Relaxed surfaces of FeMnSb (P4/nmm)

Miller indices refer to the conventional cell with roughly a = 4.0 Å, c = 6.5 Å. A slab's termination, or an adsorbate's site, needn't be the most stable one. Unless it was free, the lattice is the bulk crystal's, which may come from another functional.

A (001) slab with H added as an adsorbate (16 Fe, 1 H, 16 Mn and 16 Sb atoms, net moment 0.6 μB), relaxed in RPBE with the first 24 atoms held:
49
Lattice="8.0103 0 0 0 8.0103 0 0 0 24.5956" pbc="T T F"
Sb 0 2.003 5.797
Sb 4.005 2.003 5.797
Sb 0 6.008 5.797
Sb 4.005 6.008 5.797
Mn 2.003 0 6.049
Mn 6.008 0 6.049
Mn 2.003 4.005 6.049
Mn 6.008 4.005 6.049
Fe 0 0 7.765
Fe 4.005 0 7.765
Fe 2.003 2.003 7.765
Fe 6.008 2.003 7.765
Fe 0 4.005 7.765
Fe 4.005 4.005 7.765
Fe 2.003 6.008 7.765
Fe 6.008 6.008 7.765
Sb 2.003 0 9.623
Sb 6.008 0 9.623
Mn 0 2.003 9.626
Mn 4.005 2.003 9.626
Sb 2.003 4.005 9.623
Sb 6.008 4.005 9.623
Mn 0 6.008 9.626
Mn 4.005 6.008 9.626
Mn 2.002 0.001 12.474
Mn 6.016 0.001 12.474
Sb 0.004 1.999 12.459
Sb 4.009 1.999 12.483
Mn 2.002 3.997 12.474
Mn 6.016 3.997 12.474
Sb 0.004 6.004 12.483
Sb 4.009 6.004 12.451
Fe 0.004 0.023 14.342
Fe 1.98 1.999 14.342
Fe 6.037 1.999 14.342
Fe 0.003 3.975 14.342
Fe 4.009 4.02 14.323
Fe 2.025 6.003 14.323
Fe 5.993 6.003 14.323
Fe 4.009 7.988 14.323
Mn 4.009 1.998 16.033
Mn 0.004 6.004 16.033
Mn 4.01 6.003 16.055
Mn 0.003 2 16.254
Sb 2.005 3.999 16.303
Sb 6.014 3.999 16.303
Sb 2.005 8.008 16.302
Sb 6.014 8.008 16.303
H 7.999 2.014 17.886

A (001) slab with CO added as an adsorbate (1 C, 16 Fe, 16 Mn, 1 O and 16 Sb atoms, net moment 1.6 μB), relaxed in RPBE with the first 24 atoms held:
50
Lattice="8.0103 0 0 0 8.0103 0 0 0 24.5956" pbc="T T F"
Sb 0 2.003 5.797
Sb 4.005 2.003 5.797
Sb 0 6.008 5.797
Sb 4.005 6.008 5.797
Mn 2.003 0 6.049
Mn 6.008 0 6.049
Mn 2.003 4.005 6.049
Mn 6.008 4.005 6.049
Fe 0 0 7.765
Fe 4.005 0 7.765
Fe 2.003 2.003 7.765
Fe 6.008 2.003 7.765
Fe 0 4.005 7.765
Fe 4.005 4.005 7.765
Fe 2.003 6.008 7.765
Fe 6.008 6.008 7.765
Sb 2.003 0 9.623
Sb 6.008 0 9.623
Mn 0 2.003 9.626
Mn 4.005 2.003 9.626
Sb 2.003 4.005 9.623
Sb 6.008 4.005 9.623
Mn 0 6.008 9.626
Mn 4.005 6.008 9.626
Sb 4.012 6.023 12.445
Mn 2.008 0.018 12.475
Mn 6.017 0.018 12.475
Sb 0.007 2.017 12.453
Sb 4.012 2.017 12.49
Mn 2.008 4.018 12.475
Mn 6.017 4.018 12.475
Sb 0.007 6.023 12.49
Fe 0.007 0.05 14.34
Fe 1.976 2.018 14.34
Fe 6.049 2.018 14.34
Fe 0.007 3.986 14.34
Fe 4.013 4.043 14.322
Fe 2.032 6.023 14.322
Fe 5.993 6.023 14.322
Fe 4.013 8.004 14.322
Mn 4.012 2.018 16.022
Mn 0.007 6.023 16.022
Mn 4.012 6.023 16.05
Mn 0.007 2.018 16.225
Sb 2.003 0.022 16.297
Sb 6.022 0.022 16.298
Sb 2.003 4.014 16.298
Sb 6.021 4.014 16.298
C 0.008 2.018 18.137
O 0.009 2.019 19.301

A (001) slab (16 Fe, 16 Mn and 16 Sb atoms), relaxed in RPBE with the first 24 atoms held:
48
Lattice="8.0103 0 0 0 8.0103 0 0 0 24.5956" pbc="T T F"
Sb 0 2.003 5.797
Sb 4.005 2.003 5.797
Sb 0 6.008 5.797
Sb 4.005 6.008 5.797
Mn 2.003 0 6.049
Mn 6.008 0 6.049
Mn 2.003 4.005 6.049
Mn 6.008 4.005 6.049
Fe 0 0 7.765
Fe 4.005 0 7.765
Fe 2.003 2.003 7.765
Fe 6.008 2.003 7.765
Fe 0 4.005 7.765
Fe 4.005 4.005 7.765
Fe 2.003 6.008 7.765
Fe 6.008 6.008 7.765
Sb 2.003 0 9.623
Sb 6.008 0 9.623
Mn 0 2.003 9.626
Mn 4.005 2.003 9.626
Sb 2.003 4.005 9.623
Sb 6.008 4.005 9.623
Mn 0 6.008 9.626
Mn 4.005 6.008 9.626
Mn 2.01 0.014 12.472
Mn 6.015 0.014 12.471
Sb 0.007 2.016 12.472
Sb 4.012 2.016 12.472
Mn 2.01 4.019 12.471
Mn 6.015 4.019 12.472
Sb 0.007 6.021 12.472
Sb 4.012 6.021 12.473
Fe 0.007 0.013 14.33
Fe 4.012 0.015 14.33
Fe 2.011 2.016 14.33
Fe 6.014 2.016 14.33
Fe 0.007 4.02 14.33
Fe 4.012 4.018 14.33
Fe 2.008 6.021 14.33
Fe 6.016 6.021 14.33
Mn 0.007 2.017 16.043
Mn 4.012 2.017 16.049
Mn 0.007 6.022 16.049
Mn 4.012 6.022 16.046
Sb 2.01 0.014 16.298
Sb 6.015 0.014 16.298
Sb 2.01 4.019 16.298
Sb 6.015 4.019 16.298
